Relaxed point defects in Ba6SrHfB6O18 (R-3)

Each is one defect in a periodic cell, named by the atoms that it adds and removes. Nearby atoms may have rearranged, and its site needn't be the most stable one. Unless it was free, the lattice is the bulk crystal's, which may come from another functional.

One interstitial O atom (B6Ba6HfO19Sr), relaxed in r2SCAN with the lattice free:
33
Lattice="6.5491 -3.803 -3.1989 -6.5978 -3.795 -3.3075 -0.0307 7.5329 -3.1751" pbc="T T T"
Sr -0.096 -0.073 -9.625
O 0.524 1.823 -8.046
B -1.75 -1.584 -7.315
B 2.033 -0.74 -7.277
B -0.568 2.084 -7.266
Ba -3.332 1.081 -6.223
Ba 0.559 -3.377 -6.121
Ba 2.499 2.196 -6.139
O -1.349 -1.29 -5.982
O 1.6 -0.557 -5.946
O -0.55 1.63 -5.922
O -4.962 -1.046 -5.59
O 1.524 4.597 -5.134
O 3.298 -3.712 -5.01
O -4.625 -3.341 -4.856
O -5.282 2.305 -4.915
Hf -0.114 -0.103 -4.85
O 4.524 3.268 -4.813
O 5.233 -2.322 -4.709
O -0.613 5.61 -4.686
O -1.614 -4.723 -4.531
O -3.313 3.611 -4.455
O -4.208 -0.63 -4.414
O 4.763 0.904 -4.407
O 1.213 1.077 -3.754
O 0.37 -1.782 -3.698
O -1.648 0.398 -3.595
Ba -0.825 3.295 -3.464
Ba -2.562 -2.345 -3.402
Ba 3.225 -1.205 -3.443
B 1.607 1.337 -2.472
B 0.463 -2.209 -2.348
B -2.086 0.627 -2.274
